Relaxed surfaces of GaTi3O12Tl9 (Pm)

Miller indices refer to the conventional cell with roughly a = 12.8 Å, b = 7.7 Å, c = 9.9 Å, beta = 90.3°. A slab's termination, or an adsorbate's site, needn't be the most stable one. Unless it was free, the lattice is the bulk crystal's, which may come from another functional.

A (10-1) slab (4 Ga, 48 O, 12 Ti and 36 Tl atoms), relaxed in r2SCAN with the first 28 atoms held:
100
Lattice="7.6465 0 0 0 16.1696 0 0 0 29.5201" pbc="T T F"
Tl 1.935 15.084 11.7
Tl 5.711 15.084 11.7
Tl 1.871 7.156 12.712
Tl 5.775 7.156 12.712
O 1.913 11.635 13.307
O 5.734 11.635 13.307
O 1.943 2.262 13.743
O 5.704 2.262 13.743
Tl 0 0.633 13.948
Tl 3.823 0.672 14.023
Tl 0 10.177 14.234
Tl 3.823 10.214 14.342
Tl 1.875 4.294 15.178
Tl 5.772 4.294 15.178
Tl 1.934 13.294 15.243
Tl 5.712 13.294 15.243
O 0 11.832 15.971
O 3.823 11.918 15.976
O 0 3.033 16.485
O 3.823 3.063 16.539
Tl 1.812 1.271 16.689
Tl 5.835 1.271 16.689
Tl 0 7.295 16.828
Tl 3.823 7.439 16.826
Ti 0 11.365 17.727
Ga 3.823 11.371 17.746
Tl 3.823 15.044 18.034
Tl 0 15.033 18.051
Tl 1.927 2.945 7.381
Tl 5.719 2.945 7.381
Tl 1.88 10.673 7.919
Tl 5.767 10.673 7.919
O 0 1.82 8.34
O 3.823 2.066 8.383
Tl 1.833 7.305 8.46
Tl 5.813 7.305 8.46
O 3.823 9.022 8.498
O 0 9.097 8.47
Tl 0 13.532 8.98
Tl 3.823 13.666 8.95
Ti 0 1.223 10.007
Ga 3.823 1.259 10.014
O 0 15.573 10.129
Tl 3.823 4.911 10.205
Tl 0 5.002 10.222
Ti 3.823 9.197 10.349
O 3.823 15.586 10.265
O 1.879 1.52 10.446
O 5.768 1.52 10.446
Ga 0 9.206 10.38
O 1.934 9.64 10.408
O 5.713 9.64 10.408
O 1.91 12.88 10.539
O 5.736 12.88 10.539
O 0 7.461 11.001
O 3.823 7.544 11.025
O 0 10.845 11.382
O 3.823 10.88 11.387
Ti 1.913 11.381 11.543
Ti 5.733 11.381 11.543
O 3.823 2.457 11.627
O 0 2.423 11.704
O 1.889 4.558 11.754
O 5.757 4.558 11.754
Ti 1.911 2.762 11.994
Ti 5.735 2.762 11.994
O 0 9.579 17.928
O 3.823 9.536 18.088
O 1.88 11.717 18.1
O 5.767 11.717 18.1
Ti 3.823 3.186 18.339
Ga 0 3.194 18.387
O 1.846 6.912 18.358
O 5.801 6.912 18.358
O 1.932 3.514 18.614
O 5.715 3.514 18.614
O 0 1.386 18.896
O 3.823 1.461 18.951
O 3.823 5.042 19.067
O 0 4.882 19.349
O 3.823 12.639 19.278
Ti 1.935 5.407 19.356
Ti 5.711 5.407 19.356
O 0 12.586 19.389
Tl 1.931 9.098 19.58
Tl 5.715 9.098 19.58
O 1.896 14.716 19.557
O 5.751 14.716 19.557
Ti 1.918 12.892 19.725
Ti 5.728 12.892 19.725
Tl 1.869 0.927 20.552
Tl 5.778 0.927 20.552
O 2.004 5.82 21.083
O 5.642 5.82 21.083
O 1.961 12.29 21.399
O 5.686 12.29 21.399
Tl 0 4.745 22.051
Tl 0 11.115 22.232
Tl 3.823 6.827 22.261
Tl 3.823 11.162 22.378

A (101) slab (4 Ga, 48 O, 12 Ti and 36 Tl atoms), relaxed in r2SCAN with the first 31 atoms held:
100
Lattice="7.6465 0 0 0 16.1929 0 0 0 29.5554" pbc="T T F"
Ti 0 2.681 11.601
Ga 3.823 2.7 11.599
Tl 3.823 15.307 11.849
Ti 3.823 11.34 11.858
Tl 0 15.193 11.857
Tl 0 6.447 13.194
Tl 3.823 6.529 13.176
Tl 1.812 9.26 13.278
Tl 5.835 9.26 13.278
O 0 2.396 13.362
O 3.823 2.56 13.448
O 0 11.435 13.726
O 3.823 11.463 13.697
Tl 1.935 3.835 14.282
Tl 5.711 3.835 14.282
Tl 1.871 12.949 14.389
Tl 5.775 12.949 14.389
Tl 3.823 0.807 15.166
Tl 0 0.771 15.306
Tl 3.823 9.949 15.939
O 1.898 2.237 16.047
O 5.749 2.237 16.047
Tl 0 9.962 15.954
O 1.893 11.356 16.76
O 5.753 11.356 16.76
Tl 1.934 6.803 16.917
Tl 5.712 6.803 16.917
Ti 1.917 2.745 17.794
Ti 5.73 2.745 17.794
Tl 1.875 14.602 17.785
Tl 5.772 14.602 17.785
Tl 3.823 13.176 6.868
Tl 0 5.716 7.427
Tl 0 11.238 7.748
Tl 3.823 4.014 8.115
O 2.003 12.549 8.267
O 5.643 12.549 8.267
O 1.774 5.246 8.926
O 5.872 5.246 8.926
Tl 1.921 0.766 9.098
Tl 5.726 0.766 9.098
Tl 1.893 8.53 9.972
Tl 5.753 8.53 9.972
Ti 1.928 12.958 10
Ti 5.719 12.958 10
O 0 12.445 10.225
O 1.87 14.723 10.274
O 5.777 14.723 10.274
O 3.823 12.677 10.397
O 3.823 1.149 10.597
O 0 1.113 10.69
Ti 1.881 4.999 10.678
Ti 5.766 4.999 10.678
O 3.823 4.559 10.823
O 0 4.728 11.182
O 1.873 3.13 11.311
O 5.773 3.13 11.311
O 1.991 6.629 11.537
O 5.655 6.629 11.537
O 0 9.474 11.521
O 3.823 9.568 11.478
O 1.925 11.734 11.657
O 5.722 11.734 11.657
Ga 0 11.335 11.817
O 0 2.325 18.101
O 3.823 2.364 18.065
O 1.907 4.505 18.069
O 5.74 4.505 18.069
O 3.823 7.133 18.418
O 0 7.107 18.511
Ti 1.914 11.062 18.509
Ti 5.733 11.062 18.509
O 3.823 10.67 18.858
O 0 10.756 18.903
O 1.872 9.139 18.965
O 5.774 9.139 18.965
O 3.823 15.542 19.303
Ti 0 8.729 19.361
Ga 3.823 8.736 19.357
O 1.943 12.648 19.441
O 5.704 12.648 19.441
O 0 15.454 19.355
O 1.937 1.587 19.467
O 5.709 1.587 19.467
Ga 0 1.107 19.577
Ti 3.823 1.104 19.619
Tl 0 5.062 19.681
Tl 3.823 5.171 19.685
Tl 0 12.386 20.942
Tl 3.823 12.333 20.995
O 0 8.448 21.106
O 3.823 8.552 21.176
Tl 1.792 15.388 21.339
Tl 5.855 15.388 21.339
O 3.823 1.244 21.447
O 0 1.21 21.464
Tl 1.868 2.723 21.986
Tl 5.779 2.723 21.986
Tl 1.972 8.014 22.477
Tl 5.675 8.014 22.477

A (001) slab (4 Ga, 48 O, 12 Ti and 36 Tl atoms), relaxed in r2SCAN with the first 66 atoms held:
100
Lattice="7.6465 0 0 0 12.8204 0 0 0 36.1888" pbc="T T F"
O 0 3.766 11.718
O 3.823 3.844 11.886
Tl 3.823 1.406 12.179
Tl 0 1.293 12.268
Tl 1.875 10.73 12.793
Tl 5.772 10.73 12.793
O 1.943 8.244 12.898
O 5.704 8.244 12.898
Tl 1.935 4.346 13.324
Tl 5.711 4.346 13.324
O 1.898 2.003 13.749
O 5.749 2.003 13.749
Tl 0 7.08 14.055
Tl 3.823 7.156 14.09
O 0 10.529 14.599
O 3.823 10.586 14.623
O 3.823 0.873 15.443
Ti 1.917 1.34 15.443
Ti 5.73 1.34 15.443
O 0 0.834 15.466
Tl 1.812 9.259 15.836
Tl 5.835 9.259 15.836
Ga 0 11.806 15.975
Ti 3.823 11.773 15.978
O 1.938 12.233 16.095
O 5.708 12.233 16.095
O 1.913 2.596 16.703
O 5.734 2.596 16.703
Tl 1.934 5.092 17.223
Tl 5.712 5.092 17.223
O 0 10.709 17.518
O 3.823 10.748 17.511
Tl 0 2.007 18.327
Tl 3.823 2.102 18.39
Tl 0 8.183 18.385
Tl 3.823 8.182 18.365
O 3.823 4.45 18.644
O 0 4.378 18.693
Tl 1.871 11.505 18.966
Tl 5.775 11.505 18.966
O 1.893 8.796 19.874
O 5.753 8.796 19.874
Ti 0 5.08 20.368
Ga 3.823 5.097 20.379
O 1.875 5.645 20.371
O 5.772 5.645 20.371
O 3.823 6.97 21.127
Ti 1.913 7.502 21.101
Ti 5.733 7.502 21.101
O 0 7.002 21.21
O 0 3.781 21.591
O 3.823 3.859 21.759
Tl 0 1.308 22.141
Tl 3.823 1.421 22.052
Tl 1.875 10.745 22.666
Tl 5.772 10.745 22.666
O 1.943 8.259 22.771
O 5.704 8.259 22.771
Tl 1.935 4.361 23.197
Tl 5.711 4.361 23.197
O 1.898 2.018 23.622
O 5.749 2.018 23.622
Tl 0 7.095 23.928
Tl 3.823 7.171 23.963
O 0 10.544 24.471
O 3.823 10.601 24.496
Tl 1.95 4.278 7.479
Tl 5.696 4.278 7.479
Tl 3.823 7.891 8.482
O 3.823 5.006 8.725
O 0 4.584 8.822
Tl 0 9.931 9.033
O 1.798 8.653 9.913
O 5.849 8.653 9.913
Ti 0 5.101 10.542
Ga 3.823 5.137 10.553
O 1.882 5.582 10.686
O 5.765 5.582 10.686
O 3.823 7.045 11.18
Ti 1.885 7.466 11.219
Ti 5.761 7.466 11.219
O 0 6.965 11.441
O 0 0.929 25.337
O 3.823 0.969 25.344
Ti 1.916 1.415 25.314
Ti 5.731 1.415 25.314
Ga 0 11.881 25.747
Ti 3.823 11.833 25.783
O 1.936 12.308 25.942
O 5.71 12.308 25.942
Tl 1.769 9.299 26.017
Tl 5.878 9.299 26.017
O 1.906 2.818 26.424
O 5.74 2.818 26.424
Tl 0 4.288 26.64
Tl 3.823 4.223 26.829
O 0 10.878 27.352
O 3.823 10.915 27.364
Tl 1.862 11.89 28.571
Tl 5.785 11.89 28.571

A (100) slab (2 Ga, 24 O, 6 Ti and 18 Tl atoms), relaxed in r2SCAN with the first 20 atoms held:
50
Lattice="7.6465 0 0 0 9.8727 0 0 0 27.052" pbc="T T F"
Tl 1.934 1.429 11.05
Tl 5.712 1.429 11.05
O 3.823 2.849 11.695
O 0 2.898 11.766
Tl 1.935 7.402 11.79
Tl 5.711 7.402 11.79
O 3.823 5.964 12.29
O 0 5.795 12.368
O 1.913 0.906 13.546
O 5.734 0.906 13.546
Tl 3.823 2.593 14.042
Tl 0 2.529 14.137
O 1.898 7.824 14.134
O 5.749 7.824 14.134
Tl 3.823 6.253 14.728
Tl 0 6.342 14.842
Ti 1.917 9.517 14.799
Ti 5.73 9.517 14.799
O 0 9.539 15.306
O 3.823 9.516 15.267
Tl 0 3.275 5.943
Tl 3.823 7.82 6.863
O 1.753 3.763 7.439
O 5.893 3.763 7.439
Tl 3.823 2.417 7.734
O 2.069 6.697 7.953
O 5.578 6.697 7.953
Tl 0 7.957 8.533
Ti 1.91 5.062 8.652
Ti 5.737 5.062 8.652
O 3.823 4.682 9.08
O 0 5.281 9.172
O 1.887 4.676 10.63
O 5.76 4.676 10.63
Ga 3.823 4.574 11.026
Ti 0 4.598 11.054
O 1.937 0.312 16.755
O 5.709 0.312 16.755
Ga 0 0.204 17.131
Tl 1.893 3.137 17.123
Tl 5.753 3.137 17.123
Ti 3.823 0.198 17.171
Tl 1.852 7.217 18.041
Tl 5.795 7.217 18.041
O 0 1.779 18.176
O 3.823 1.753 18.167
O 3.823 8.74 18.379
O 0 8.75 18.448
Tl 1.792 0.7 19.697
Tl 5.854 0.7 19.697
